Relaxed structures from a DFT study of these cases:
- a Si dangling bond (backed by two Si and one O) with P in place of the Si near the interface of Al2O3 on Si(001)
- a Si dangling bond (backed by two Si and one O) near the interface of Al2O3 on Si(001)

They can include metastable forms and reference structures, such as a clean host or a free molecule. Learned potentials proposed many of the starting structures, and made any amorphous part.

A periodic cell (Al54H3O93PSi103, charge -1, net moment 1 μB), relaxed in HSE06:
254
Lattice="10.8885 0 0 0 10.8885 0 0.0498 0.3116 31.9149" pbc="T T T"
O 1.374 4.179 0.129
O 3.966 7.069 0.148
Si 8.327 2.568 0.546
Si 5.051 5.903 0.54
Si 5.964 10.402 0.511
Si 0.183 5.259 0.565
Si 10.653 0.457 0.676
Si 7.687 8.735 0.683
Si 2.501 3.139 0.755
Si 2.981 8.227 0.764
Si 6.825 1.317 1.846
Si 1.329 6.924 1.846
Si 9.498 4.143 1.908
Si 6.742 6.948 1.873
Si 9.458 9.688 1.888
Si 1.368 1.516 2.018
Si 4.064 4.31 1.995
Si 4.269 9.65 2.028
Si 5.467 2.804 3.169
Si 8.139 5.562 3.197
Si 10.867 8.289 3.194
Si 2.789 0.115 3.269
Si 2.662 5.62 3.335
Si 8.161 0.112 3.357
Si 10.83 2.831 3.359
Si 5.489 8.239 3.408
Si 4.107 1.504 4.623
Si 6.798 4.176 4.574
Si 9.503 6.929 4.586
Si 1.365 9.631 4.583
Si 9.508 1.466 4.714
Si 1.333 4.213 4.671
Si 4.053 6.919 4.704
Si 6.839 9.614 4.726
Si 0.016 0.085 5.991
Si 5.441 0.121 6.012
Si 2.718 2.835 5.992
Si 8.134 2.85 6.01
Si 5.431 5.512 5.98
Si 10.856 5.58 5.996
Si 8.194 8.249 6.041
Si 2.693 8.292 6.012
Si 1.363 1.455 7.356
Si 6.796 1.476 7.386
Si 4.076 4.175 7.366
Si 9.507 4.204 7.362
Si 1.345 6.921 7.373
Si 6.792 6.875 7.353
Si 4.065 9.639 7.365
Si 9.558 9.626 7.376
Si 2.703 0.091 8.731
Si 8.182 0.101 8.723
Si 5.421 2.823 8.74
Si 10.867 2.814 8.705
Si 2.716 5.541 8.717
Si 8.148 5.541 8.734
Si 5.432 8.252 8.704
Si 10.894 8.278 8.746
Si 4.068 1.436 10.08
Si 9.526 1.459 10.116
Si 1.336 4.176 10.062
Si 6.798 4.173 10.096
Si 4.089 6.886 10.091
Si 9.503 6.931 10.072
Si 1.353 9.627 10.124
Si 6.815 9.607 10.06
Si 2.685 2.788 11.405
Si 10.843 5.55 11.397
Si 2.718 8.234 11.447
Si 5.459 10.963 11.41
Si 8.124 2.799 11.471
Si 5.486 5.555 11.469
Si 8.163 8.274 11.465
Si 10.872 10.976 11.504
Si 4.103 4.112 12.705
Si 6.787 1.392 12.844
Si 1.358 1.461 12.843
Si 9.453 4.241 12.77
Si 1.306 6.882 12.773
Si 4.141 9.574 12.758
Si 6.859 6.915 12.878
Si 9.478 9.629 12.885
Si 2.729 5.458 13.984
Si 5.396 2.771 14.147
Si 10.788 2.887 14.081
Si 2.813 10.926 14.097
Si 10.843 8.221 14.189
Si 5.503 8.299 14.207
Si 8.193 5.555 14.297
Si 8.102 10.967 14.313
Si 4.106 6.789 15.31
Si 1.399 4.127 15.377
Si 1.401 9.612 15.405
Si 9.433 1.627 15.538
Si 6.661 4.191 15.532
Si 4.076 1.401 15.577
Si 9.579 6.907 15.728
Si 6.76 9.592 15.786
Si 0.407 0.565 16.449
P 4.848 5.066 16.531
Si 2.137 2.228 16.579
Si 2.656 8.052 16.647
Si 0.496 5.742 16.788
Si 7.85 2.745 17.032
Si 5.595 0.373 17.12
Si 8.03 8.075 17.144
O 1.53 6.968 17.203
O 6.952 1.351 17.511
O 7.051 6.837 17.493
O 3.592 8.659 17.793
H 0.085 0.286 17.872
O 2.223 2.329 18.235
O 0.451 4.979 18.233
O 8.169 3.414 18.43
O 8.619 8.863 18.423
O 5.21 0.317 18.741
Al 6.459 6.221 19.031
Al 1.69 0.858 19.346
Al 1.195 3.63 19.281
O 1.528 10.05 19.275
Al 7.049 0.903 19.434
O 2.636 4.717 19.52
Al 3.808 8.239 19.463
O 8.81 0.668 19.647
O 5.634 4.766 19.604
O 5.476 7.572 19.553
Al 1.228 6.074 19.72
O 0.431 2.069 19.752
O 7.994 5.701 19.781
O 2.288 7.498 19.995
Al 8.685 9.71 19.984
Al 7.506 3.908 20.117
O 10.734 7.22 20.076
O 6.586 2.314 20.311
Al 4.109 4.532 20.45
Al 0.9 8.799 20.354
O 6.915 10.191 20.365
O 3.017 1.014 20.507
Al 4.548 11.002 20.457
O 0.463 4.689 20.612
Al 9.86 1.682 20.653
Al 9.118 6.723 20.655
O 4.368 9.315 20.75
O 10.234 9.68 20.825
Al 6.137 8.515 21.03
O 9.067 3.225 21.098
O 8.143 8.199 21.104
O 4.25 3.117 21.51
O 3.517 5.543 21.925
O 6.174 6.785 21.854
O 5.221 0.773 21.977
Al 3.018 1.912 22.037
Al 5.902 2.535 22.042
O 6.933 4.123 22.009
O 10.605 0.988 22.105
Al 10.449 4.576 22.091
O 1.432 9.217 22.11
O 9.113 5.782 22.175
O 1.705 3.118 22.348
Al 10.718 10.068 22.537
Al 4.72 6.526 22.726
O 6.305 9.189 22.785
O 7.405 1.733 22.888
Al 8.374 3.198 22.89
Al 2.254 4.704 22.873
Al 8.251 8.504 22.92
Al 6.725 10.973 22.926
O 0.789 5.665 23.015
Al 7.231 5.675 23.02
O 10.041 8.338 23.186
O 2.24 0.916 23.271
O 10.151 3.289 23.336
O 4.025 7.996 23.299
O 8.43 10.281 23.301
Al 0.573 1.989 23.372
Al 2.468 8.783 23.417
O 5.266 2.755 23.934
Al 0.067 7.025 23.93
O 5.524 5.605 23.974
O 7.741 7.181 23.983
O 8.005 4.409 24.237
Al 5.035 9.206 24.274
O 10.911 10.709 24.297
O 3.005 4.238 24.407
O 5.758 10.865 24.511
O 1.51 7.848 24.581
Al 4.772 4.249 24.667
O 3.199 9.772 24.747
Al 9.259 10.473 24.865
Al 2.057 0.441 25.012
Al 5.047 1.444 25.057
O 1.043 2.128 25.19
O 10.311 6.168 25.336
Al 8.9 5.105 25.542
O 3.413 1.586 25.633
Al 7.446 7.708 25.647
O 5.76 8.328 25.661
O 8.618 9.057 25.729
Al 2.359 3.164 25.776
O 8.614 0.608 26.199
Al 2.049 8.484 26.182
O 7.771 6.127 26.443
O 5.876 2.017 26.536
O 4.531 4.363 26.454
O 1.472 10.255 26.481
O 1.877 4.887 26.625
O 9.88 4.248 26.785
O 3.51 7.457 26.752
Al 0.299 5.773 26.9
Al 3.446 5.724 27.031
Al 7.369 1.375 27.139
O 0.837 7.543 27.176
Al 5.229 8.133 27.419
Al 8.265 9.778 27.367
O 2.801 2.877 27.68
Al 4.76 2.887 27.657
O 7.286 8.313 27.696
Al 0.444 10.872 27.773
Al 9.685 2.998 27.962
O 9.966 9.748 27.986
O 7.977 2.657 28.142
Al 7.651 6.61 28.165
O 7.073 10.912 28.209
O 10.654 1.551 28.311
O 5.695 6.561 28.263
O 4.718 9.432 28.399
Al 10.678 8.15 28.477
O 9.463 6.916 28.553
Al 1.931 4.222 28.704
O 0.515 5.247 28.669
O 4.47 1.374 28.785
O 3.356 5.288 28.804
Al 2.741 1.574 28.929
O 5.638 3.795 28.938
O 1.825 10.981 28.975
Al 5.482 10.769 29.122
O 7.985 5.238 29.286
Al 5.027 5.411 29.398
Al 7.322 3.643 29.508
Al 9.834 5.422 29.611
O 9.901 3.517 29.664
O 1.674 2.757 29.819
O 0.592 8.618 29.879
Al 10.9 2.113 30.135
Al 1.409 9.976 30.399
O 5.698 10.895 30.855
O 0.397 0.483 31.037
O 5.484 5.57 31.038
O 7.521 3.169 31.144
O 10.284 5.987 31.187
H 8.152 8.655 31.219
H 3.326 2.791 31.586
O 2.558 9.617 31.585
O 9.751 1.996 31.903

A periodic cell (Al54H3O93PSi103, charge -2), relaxed in HSE06:
254
Lattice="10.8885 0 0 0 10.8885 0 0.0498 0.3116 31.9149" pbc="T T T"
O 1.374 4.183 0.13
O 3.97 7.077 0.146
Si 8.327 2.572 0.543
Si 5.052 5.907 0.536
Si 5.965 10.404 0.513
Si 0.18 5.261 0.563
Si 10.654 0.463 0.675
Si 7.691 8.741 0.686
Si 2.502 3.144 0.753
Si 2.983 8.232 0.764
Si 6.828 1.321 1.846
Si 1.331 6.928 1.844
Si 9.499 4.147 1.909
Si 6.744 6.951 1.872
Si 9.462 9.695 1.891
Si 1.371 1.521 2.017
Si 4.066 4.315 1.994
Si 4.271 9.654 2.031
Si 5.473 2.812 3.17
Si 8.144 5.569 3.2
Si 10.874 8.297 3.196
Si 2.795 0.122 3.272
Si 2.667 5.628 3.335
Si 8.167 0.121 3.359
Si 10.835 2.838 3.361
Si 5.494 8.244 3.41
Si 4.115 1.512 4.625
Si 6.804 4.183 4.578
Si 9.511 6.938 4.588
Si 1.372 9.639 4.587
Si 9.514 1.474 4.718
Si 1.34 4.221 4.673
Si 4.058 6.925 4.707
Si 6.846 9.622 4.728
Si 0.025 0.094 5.996
Si 5.45 0.131 6.015
Si 2.728 2.846 5.995
Si 8.142 2.86 6.016
Si 5.439 5.52 5.986
Si 10.866 5.59 6
Si 2.701 8.301 6.017
Si 8.204 8.26 6.044
Si 1.374 1.466 7.358
Si 6.806 1.485 7.394
Si 4.085 4.183 7.375
Si 9.517 4.216 7.367
Si 1.354 6.931 7.381
Si 6.805 6.886 7.354
Si 4.076 9.649 7.37
Si 9.568 9.636 7.383
Si 2.717 0.105 8.735
Si 8.194 0.113 8.732
Si 10.882 2.828 8.708
Si 2.728 5.553 8.727
Si 8.161 5.556 8.739
Si 5.448 8.263 8.707
Si 5.433 2.833 8.751
Si 0.016 8.289 8.756
Si 4.081 1.444 10.093
Si 9.541 1.477 10.121
Si 1.346 4.188 10.074
Si 6.811 4.192 10.102
Si 4.11 6.898 10.095
Si 9.515 6.942 10.085
Si 1.371 9.641 10.129
Si 6.828 9.615 10.07
Si 2.703 2.804 11.416
Si 10.856 5.563 11.413
Si 2.745 8.252 11.448
Si 5.475 10.969 11.425
Si 8.143 2.824 11.475
Si 5.502 5.57 11.483
Si 8.169 8.28 11.481
Si 10.889 10.993 11.505
Si 4.119 4.129 12.721
Si 6.798 1.424 12.839
Si 1.374 1.478 12.849
Si 9.457 4.267 12.795
Si 1.346 6.889 12.768
Si 4.168 9.573 12.782
Si 6.87 6.924 12.91
Si 9.494 9.646 12.882
Si 2.777 5.497 14.011
Si 10.807 2.911 14.089
Si 2.839 10.946 14.1
Si 5.434 2.808 14.165
Si 10.882 8.236 14.161
Si 8.188 5.561 14.348
Si 5.503 8.284 14.258
Si 8.119 11.003 14.293
Si 1.433 4.148 15.372
Si 4.159 6.733 15.41
Si 1.426 9.621 15.395
Si 9.448 1.647 15.538
Si 4.099 1.433 15.572
Si 6.614 4.227 15.612
Si 9.621 6.947 15.705
Si 6.795 9.63 15.764
Si 0.428 0.578 16.432
Si 2.156 2.245 16.57
Si 2.678 8.055 16.642
P 4.95 5.149 16.776
Si 0.514 5.758 16.777
Si 7.848 2.753 17.035
Si 5.602 0.379 17.108
Si 8.159 8.207 17.123
O 1.536 6.986 17.208
O 6.967 1.34 17.512
O 7.213 7 17.518
O 3.564 8.697 17.809
H 0.108 0.306 17.858
O 2.209 2.326 18.232
O 0.457 4.984 18.22
O 8.769 9.028 18.366
O 8.155 3.384 18.454
O 5.2 0.323 18.723
Al 6.346 6.131 18.789
Al 1.679 0.849 19.337
Al 1.194 3.625 19.273
O 1.479 10.047 19.282
Al 7.056 0.908 19.42
O 2.626 4.707 19.538
O 5.433 7.478 19.523
Al 3.796 8.194 19.451
O 8.811 0.692 19.683
O 5.638 4.7 19.676
O 7.909 5.687 19.71
Al 1.196 6.069 19.707
O 0.437 2.068 19.775
O 2.255 7.49 19.997
Al 8.697 9.738 19.974
Al 7.416 3.933 20.107
O 10.688 7.206 20.05
O 6.576 2.289 20.331
Al 0.867 8.784 20.346
O 6.909 10.174 20.315
Al 4.561 10.972 20.437
O 3.017 0.98 20.498
Al 4.097 4.505 20.465
O 0.444 4.681 20.601
Al 9.045 6.69 20.574
Al 9.857 1.702 20.672
O 4.385 9.278 20.721
O 10.219 9.672 20.854
Al 6.141 8.454 20.97
O 9.063 3.242 21.124
O 8.123 8.189 21.058
O 4.228 3.09 21.532
O 3.498 5.525 21.939
O 6.166 6.774 21.865
O 5.216 0.741 21.973
Al 2.997 1.881 22.024
Al 5.886 2.508 22.043
O 6.909 4.099 22.033
O 10.584 0.986 22.131
Al 10.389 4.564 22.053
O 9.062 5.782 22.128
O 1.421 9.2 22.111
O 1.691 3.098 22.344
Al 10.715 10.058 22.545
Al 4.709 6.511 22.72
O 6.304 9.168 22.76
O 7.392 1.713 22.906
Al 8.353 3.184 22.898
Al 2.22 4.69 22.864
Al 8.24 8.483 22.88
Al 6.716 10.951 22.917
O 0.751 5.647 22.998
Al 7.221 5.666 23
O 10.026 8.326 23.19
O 2.222 0.898 23.27
O 10.136 3.298 23.349
O 4.017 7.985 23.294
O 8.418 10.257 23.307
Al 0.557 2.005 23.368
Al 2.456 8.759 23.412
O 5.249 2.735 23.943
Al 0.054 7.011 23.916
O 5.505 5.599 23.981
O 7.74 7.17 23.97
O 7.993 4.407 24.24
Al 5.04 9.179 24.252
O 10.912 10.669 24.316
O 2.979 4.225 24.407
O 5.738 10.84 24.504
O 1.504 7.816 24.575
Al 4.751 4.235 24.652
O 3.169 9.739 24.762
Al 9.252 10.438 24.864
Al 2.02 0.417 25.002
Al 5.025 1.419 25.052
O 1.021 2.115 25.191
O 10.307 6.162 25.335
Al 8.896 5.1 25.535
O 3.39 1.56 25.628
Al 7.443 7.693 25.624
O 5.762 8.318 25.657
O 8.617 9.031 25.749
Al 2.349 3.139 25.765
O 8.604 0.581 26.201
Al 2.054 8.483 26.162
O 4.525 4.347 26.447
O 7.771 6.128 26.443
O 5.86 1.989 26.536
O 1.459 10.245 26.49
O 1.871 4.873 26.638
O 3.51 7.447 26.748
O 9.874 4.245 26.784
Al 0.296 5.774 26.894
Al 3.449 5.715 27.022
Al 7.36 1.36 27.131
O 0.838 7.541 27.173
Al 5.231 8.128 27.416
Al 8.257 9.765 27.375
Al 4.754 2.876 27.649
O 2.798 2.862 27.672
O 7.269 8.313 27.722
Al 0.433 10.866 27.773
Al 9.677 2.992 27.953
O 9.958 9.743 28
O 7.969 2.649 28.13
Al 7.646 6.61 28.161
O 7.068 10.908 28.217
O 10.646 1.546 28.308
O 5.688 6.548 28.255
O 4.711 9.424 28.399
Al 10.681 8.145 28.475
O 9.458 6.917 28.557
Al 1.924 4.219 28.676
O 0.508 5.247 28.667
O 4.462 1.367 28.791
O 3.353 5.277 28.798
Al 2.734 1.57 28.925
O 5.635 3.784 28.934
O 1.816 10.979 28.978
Al 5.475 10.761 29.121
O 7.98 5.234 29.281
Al 5.023 5.401 29.392
Al 7.321 3.637 29.499
Al 9.829 5.419 29.606
O 9.89 3.512 29.657
O 1.666 2.758 29.808
O 0.593 8.609 29.882
Al 10.896 2.112 30.126
Al 1.404 9.973 30.398
O 5.695 10.89 30.857
O 0.393 0.483 31.035
O 5.478 5.571 31.032
O 7.521 3.169 31.139
O 10.277 5.98 31.185
H 8.157 8.663 31.222
H 3.322 2.798 31.58
O 2.554 9.622 31.586
O 9.752 2.001 31.903

A periodic cell (Al54H3O93PSi103, charge +1, net moment 1 μB), relaxed in HSE06:
254
Lattice="10.8885 0 0 0 10.8885 0 0.0498 0.3116 31.9149" pbc="T T T"
O 1.432 4.228 0.087
O 4.016 7.088 0.136
Si 0.224 5.286 0.544
Si 5.095 5.92 0.536
Si 5.996 10.424 0.505
Si 8.366 2.578 0.553
Si 10.69 0.454 0.685
Si 2.546 3.179 0.73
Si 3.022 8.245 0.735
Si 7.727 8.764 0.669
Si 6.862 1.335 1.847
Si 1.37 6.952 1.829
Si 9.549 4.164 1.892
Si 6.789 6.973 1.856
Si 9.489 9.705 1.896
Si 1.415 1.548 1.99
Si 4.103 4.338 1.992
Si 4.299 9.675 2.009
Si 2.835 0.153 3.249
Si 5.513 2.837 3.161
Si 8.192 5.592 3.176
Si 0.027 8.317 3.185
Si 10.882 2.86 3.341
Si 2.706 5.656 3.324
Si 8.202 0.141 3.357
Si 5.532 8.27 3.385
Si 4.152 1.538 4.608
Si 6.849 4.216 4.557
Si 9.551 6.959 4.571
Si 1.413 9.671 4.564
Si 9.557 1.502 4.699
Si 1.379 4.247 4.655
Si 4.101 6.957 4.688
Si 6.877 9.644 4.713
Si 0.069 0.127 5.974
Si 5.488 0.16 5.995
Si 2.768 2.875 5.976
Si 8.188 2.893 5.992
Si 0.018 5.617 5.979
Si 5.49 5.561 5.964
Si 2.745 8.337 5.992
Si 8.243 8.286 6.021
Si 1.413 1.498 7.341
Si 4.13 4.223 7.337
Si 9.56 4.247 7.346
Si 6.849 6.924 7.347
Si 1.396 6.966 7.348
Si 4.113 9.685 7.349
Si 6.847 1.52 7.361
Si 9.607 9.668 7.35
Si 2.758 0.139 8.716
Si 8.237 0.149 8.693
Si 0.034 2.865 8.689
Si 5.477 2.878 8.709
Si 2.777 5.593 8.686
Si 8.216 5.591 8.722
Si 0.06 8.326 8.718
Si 5.487 8.311 8.691
Si 1.407 4.228 10.035
Si 6.871 9.673 10.043
Si 4.124 1.5 10.051
Si 9.575 1.507 10.088
Si 6.852 4.228 10.067
Si 4.139 6.942 10.066
Si 9.58 6.979 10.061
Si 1.401 9.673 10.1
Si 5.529 0.172 11.386
Si 2.745 2.843 11.388
Si 8.177 2.857 11.438
Si 0.061 5.615 11.385
Si 5.539 5.612 11.435
Si 2.77 8.29 11.426
Si 8.223 8.327 11.431
Si 0.036 0.142 11.472
Si 4.17 4.175 12.685
Si 9.546 4.281 12.706
Si 4.182 9.674 12.695
Si 1.407 1.517 12.813
Si 6.837 1.494 12.85
Si 1.407 6.932 12.803
Si 6.91 6.969 12.839
Si 9.529 9.685 12.845
Si 2.837 5.484 14.03
Si 10.844 2.934 14.056
Si 5.567 8.421 14.117
Si 2.864 10.998 14.068
Si 5.429 2.868 14.179
Si 8.292 5.604 14.21
Si 10.89 8.285 14.157
Si 8.16 0.147 14.268
Si 4.178 6.948 15.283
Si 1.433 4.176 15.372
Si 1.451 9.67 15.361
Si 9.501 1.651 15.512
Si 6.868 4.19 15.52
Si 4.094 1.477 15.579
Si 9.616 6.95 15.672
Si 6.769 9.71 15.723
Si 0.46 0.593 16.416
Si 2.145 2.278 16.586
P 5.752 5.886 16.566
Si 2.675 8.137 16.635
Si 0.517 5.801 16.753
Si 8 8.132 16.987
Si 5.596 0.452 17.113
Si 7.978 2.715 17.064
O 1.577 7.01 17.129
O 6.841 6.873 17.177
O 6.965 1.401 17.512
H 0.121 0.294 17.833
O 3.602 8.709 17.8
O 2.17 2.359 18.239
O 0.411 5.045 18.19
O 8.491 8.725 18.388
O 8.342 3.356 18.466
O 5.2 0.379 18.739
Al 1.607 0.861 19.301
Al 1.007 3.637 19.262
O 1.487 10.041 19.268
Al 7.014 0.881 19.44
Al 3.751 8.248 19.459
O 8.773 0.597 19.6
O 2.437 4.672 19.619
O 5.469 7.63 19.565
O 0.324 2.046 19.677
O 5.303 4.78 19.679
Al 1.14 6.056 19.76
O 7.904 5.603 19.852
Al 8.641 9.614 19.939
Al 6.237 6.142 20.035
O 2.245 7.478 19.98
O 10.684 7.223 20.085
Al 7.7 3.766 20.15
O 6.589 2.334 20.282
O 6.913 10.149 20.314
Al 0.86 8.793 20.354
Al 4.424 11.083 20.428
O 2.889 1.05 20.515
O 0.192 4.704 20.545
Al 9.83 1.569 20.637
Al 3.875 4.446 20.552
Al 9.131 6.603 20.708
O 4.292 9.384 20.698
O 10.171 9.635 20.799
Al 6.039 8.692 20.975
O 8.094 8.094 21.085
O 9.083 3.103 21.168
O 4.138 3.048 21.597
O 6.095 6.632 21.765
O 5.257 0.738 21.89
O 10.629 0.92 22.043
Al 2.788 1.952 22.043
Al 5.856 2.511 22.046
O 6.932 4.071 22.021
O 3.417 5.511 21.994
O 1.38 9.211 22.11
Al 10.476 4.42 22.162
O 9.088 5.665 22.232
O 1.514 3.178 22.319
Al 10.64 10.028 22.52
O 6.229 9.14 22.733
Al 4.66 6.472 22.756
O 7.373 1.678 22.88
Al 8.215 8.443 22.89
Al 6.681 10.936 22.895
Al 8.337 3.122 22.962
Al 2.189 4.668 22.973
O 0.734 5.626 23.042
Al 7.236 5.571 23.096
O 10.004 8.303 23.181
O 8.366 10.22 23.232
O 2.161 0.946 23.326
O 3.989 7.965 23.266
O 10.081 3.154 23.449
Al 2.438 8.777 23.407
Al 0.411 1.771 23.541
O 5.302 2.735 23.945
O 7.655 7.145 23.948
O 5.5 5.559 23.968
Al 10.919 6.999 23.955
O 10.741 10.834 24.243
O 7.964 4.344 24.295
Al 4.991 9.191 24.268
O 2.997 4.132 24.418
O 5.755 10.838 24.482
O 1.478 7.856 24.578
Al 4.76 4.201 24.698
O 3.226 9.803 24.665
Al 9.127 10.484 24.833
Al 2.181 0.455 25.081
Al 5.103 1.432 25.078
O 1.059 2.049 25.309
O 10.273 6.141 25.349
Al 8.882 5.058 25.585
Al 7.398 7.678 25.644
O 5.71 8.296 25.638
O 3.474 1.587 25.679
O 8.552 9.043 25.678
Al 2.341 3.155 25.851
O 8.545 0.595 26.183
Al 1.994 8.424 26.217
O 7.735 6.095 26.431
O 1.471 10.217 26.431
O 4.502 4.342 26.471
O 5.893 2.021 26.558
O 1.863 4.897 26.57
O 9.875 4.218 26.807
O 3.473 7.437 26.755
Al 0.285 5.731 26.917
Al 3.41 5.702 27.061
Al 7.361 1.365 27.189
O 0.797 7.508 27.183
Al 8.234 9.756 27.344
Al 5.2 8.112 27.416
O 2.765 2.882 27.723
Al 4.744 2.863 27.677
O 7.262 8.281 27.652
Al 0.431 10.858 27.74
O 9.949 9.724 27.922
Al 9.684 2.978 27.998
O 7.975 2.641 28.182
Al 7.628 6.582 28.159
O 7.063 10.879 28.219
O 10.633 1.519 28.329
O 5.668 6.54 28.253
O 4.704 9.419 28.386
O 9.441 6.887 28.536
Al 10.638 8.136 28.475
O 0.519 5.219 28.677
O 4.45 1.351 28.778
Al 1.921 4.194 28.829
O 3.334 5.275 28.834
Al 2.722 1.546 28.949
O 1.811 10.949 28.938
O 5.618 3.779 28.953
Al 5.468 10.746 29.13
O 7.973 5.22 29.285
Al 5.017 5.401 29.413
Al 7.301 3.635 29.534
Al 9.823 5.407 29.621
O 9.913 3.509 29.684
O 1.664 2.707 29.874
O 0.556 8.615 29.866
Al 10.874 2.08 30.171
Al 1.404 9.954 30.381
O 5.71 10.906 30.852
O 0.408 0.451 31.043
O 5.515 5.571 31.035
O 7.541 3.172 31.162
O 10.302 6.001 31.175
H 8.204 8.693 31.206
O 2.595 9.603 31.527
H 3.391 2.85 31.563
O 9.786 1.994 31.896
